Relaxed structures: I41/amd LuPO4(100) on I41/amd YPO4(100)

1 cell of LuPO4(100) on 1 of YPO4(100), with [001] along [001]; the film is strained by +2.3% and +1.8% in the plane and −0.7% along its normal. The learned potential PET-MAD placed the film on the substrate, for up to three pairs of terminations. DFT then relaxed up to 6 Å on each side of the interface, with the rest of the substrate held and the rest of the film rigid, and the same atoms of each slab alone.

The interface (12 Lu, 96 O, 24 P and 12 Y atoms), relaxed in r2SCAN+rVV10:
144
Lattice="6.0219 0 0 0 6.8611 0 0 0 53.76" pbc="T T F"
O 5.505 0 7.04
O 5.03 3.429 7.04
O 1.021 4.618 8.147
O 3.493 5.674 8.149
P 4.497 0 8.162
O 3.492 1.186 8.151
O 1.023 2.244 8.151
P 0.017 3.431 8.161
Y 1.41 0 8.282
Y 3.103 3.431 8.284
O 5.149 3.432 9.45
O 5.389 6.86 9.45
O 2.481 3.433 10.467
O 2.033 6.859 10.468
P 3.001 0 11.668
Y 6.004 0.001 11.664
O 3.956 1.206 11.669
O 0.559 2.226 11.67
P 1.514 3.431 11.669
Y 4.534 3.432 11.663
O 0.558 4.636 11.672
O 3.958 5.656 11.671
O 2.054 0 12.878
O 2.462 3.431 12.878
O 5.473 0 13.902
O 5.065 3.431 13.902
Y 1.505 0 15.105
P 4.516 0 15.105
O 3.56 1.204 15.105
O 0.956 2.227 15.105
P 0 3.431 15.105
Y 3.011 3.431 15.105
O 0.956 4.634 15.105
O 3.56 5.658 15.105
O 5.473 0 16.309
O 5.065 3.431 16.309
O 2.054 0 17.332
O 2.462 3.431 17.332
Y 0 0 18.536
P 3.011 0 18.536
O 3.967 1.204 18.536
O 0.549 2.227 18.536
P 1.505 3.431 18.536
Y 4.516 3.431 18.536
O 0.549 4.634 18.536
O 3.967 5.658 18.536
O 2.054 0 19.739
O 2.462 3.431 19.739
O 5.473 0 20.763
O 5.065 3.431 20.763
Y 1.506 0.001 21.971
P 4.516 0 21.969
O 3.556 1.205 21.973
O 0.96 2.227 21.973
P 0 3.431 21.969
Y 3.011 3.431 21.971
O 0.96 4.635 21.972
O 3.556 5.658 21.973
O 5.475 0.001 23.175
O 5.064 3.431 23.174
O 2.048 0.002 24.215
O 2.469 3.433 24.215
P 3.005 0.003 25.421
Y 6.019 0.003 25.404
O 3.964 1.207 25.418
O 0.553 2.229 25.418
P 1.512 3.433 25.422
Y 4.52 3.433 25.404
O 0.553 4.638 25.418
O 3.964 5.66 25.419
O 2.045 0.003 26.63
O 2.473 3.433 26.63
O 5.49 0.004 27.621
O 5.049 3.434 27.621
Lu 1.497 0.004 28.791
P 4.501 0.004 28.806
O 3.533 1.21 28.802
O 0.985 2.229 28.802
P 0.017 3.435 28.806
Lu 3.021 3.435 28.791
O 0.985 4.64 28.802
O 3.533 5.659 28.802
O 5.492 0.004 29.994
O 5.047 3.435 29.994
O 2.032 0.004 30.94
O 2.486 3.435 30.94
Lu 0.009 0.004 32.13
P 3.024 0.004 32.127
O 3.99 1.21 32.13
O 0.527 2.229 32.13
P 1.494 3.435 32.127
Lu 4.509 3.435 32.13
O 0.528 4.641 32.13
O 3.99 5.659 32.13
O 2.035 0.004 33.317
O 2.483 3.435 33.317
O 5.494 0.003 34.274
O 5.045 3.436 34.274
Lu 1.5 0.004 35.461
P 4.506 0.003 35.461
O 3.54 1.203 35.46
O 0.977 2.235 35.461
P 0.012 3.436 35.461
Lu 3.018 3.434 35.461
O 0.98 4.634 35.461
O 3.536 5.667 35.462
O 5.494 0.004 36.648
O 5.045 3.435 36.648
O 2.035 0.005 37.605
O 2.483 3.433 37.605
Lu 0.007 0.004 38.792
P 3.023 0.005 38.792
O 3.991 1.204 38.791
O 0.525 2.237 38.793
P 1.495 3.434 38.791
Lu 4.511 3.435 38.792
O 0.529 4.633 38.791
O 3.988 5.666 38.792
O 2.035 0.004 39.978
O 2.483 3.435 39.978
O 5.494 0.003 40.935
O 5.045 3.436 40.935
Lu 1.528 0.008 42.148
P 4.523 0.004 42.133
O 3.563 1.21 42.13
O 0.953 2.228 42.132
Lu 2.992 3.439 42.148
P 6.016 3.435 42.134
O 0.953 4.642 42.133
O 3.563 5.659 42.133
O 5.514 0.005 43.321
O 5.023 3.432 43.321
O 2.123 0.005 44.289
O 2.397 3.433 44.29
Lu 0.109 0.006 45.439
Lu 4.41 3.436 45.44
P 3.04 0.004 45.572
O 4.047 1.193 45.58
O 0.47 2.245 45.578
P 1.478 3.434 45.571
O 0.469 4.622 45.576
O 4.048 5.675 45.579
O 2.005 0.004 46.674
O 2.51 3.435 46.675

The strained slab of I41/amd LuPO4(100) alone (12 Lu, 48 O and 12 P atoms), relaxed in r2SCAN+rVV10:
72
Lattice="6.0219 0 0 0 6.8611 0 0 0 33.6" pbc="T T F"
O 5.531 0.006 7.297
O 5.009 3.436 7.297
P 4.491 0.005 8.396
O 3.475 1.195 8.388
O 1.043 2.247 8.388
P 0.027 3.436 8.396
O 1.043 4.625 8.388
O 3.475 5.677 8.388
Lu 1.396 0.006 8.523
Lu 3.122 3.436 8.523
O 5.418 0.006 9.674
O 5.123 3.436 9.674
O 2.01 0.006 10.615
O 2.509 3.436 10.615
P 3.015 0.005 11.799
Lu 6.009 0.005 11.799
O 3.979 1.213 11.799
O 0.54 2.228 11.799
P 1.504 3.436 11.799
Lu 4.531 3.436 11.799
O 0.54 4.644 11.799
O 3.979 5.659 11.799
O 2.035 0.005 12.991
O 2.484 3.436 12.991
O 5.495 0.004 13.948
O 5.046 3.437 13.948
Lu 1.501 0.005 15.135
P 4.507 0.004 15.135
O 3.541 1.204 15.134
O 0.978 2.236 15.135
P 0.012 3.437 15.135
Lu 3.019 3.435 15.135
O 0.981 4.635 15.134
O 3.536 5.668 15.136
O 5.495 0.005 16.322
O 5.046 3.436 16.322
O 2.035 0.006 17.279
O 2.484 3.434 17.279
Lu 0.008 0.005 18.465
P 3.023 0.006 18.465
O 3.992 1.205 18.465
O 0.525 2.238 18.466
P 1.496 3.435 18.465
Lu 4.511 3.436 18.465
O 0.53 4.634 18.465
O 3.989 5.667 18.466
O 2.035 0.005 19.652
O 2.484 3.436 19.652
O 5.495 0.004 20.609
O 5.046 3.437 20.609
Lu 1.529 0.009 21.822
P 4.524 0.005 21.807
O 3.564 1.211 21.804
O 0.953 2.229 21.806
Lu 2.993 3.44 21.821
P 6.017 3.436 21.808
O 0.954 4.643 21.807
O 3.563 5.66 21.806
O 5.514 0.006 22.995
O 5.024 3.434 22.994
O 2.124 0.006 23.963
O 2.397 3.434 23.964
Lu 0.11 0.008 25.113
Lu 4.41 3.437 25.114
P 3.04 0.005 25.246
P 1.479 3.435 25.245
O 0.47 4.623 25.25
O 4.048 1.194 25.253
O 0.47 2.246 25.252
O 4.048 5.676 25.252
O 2.005 0.005 26.348
O 2.511 3.436 26.349
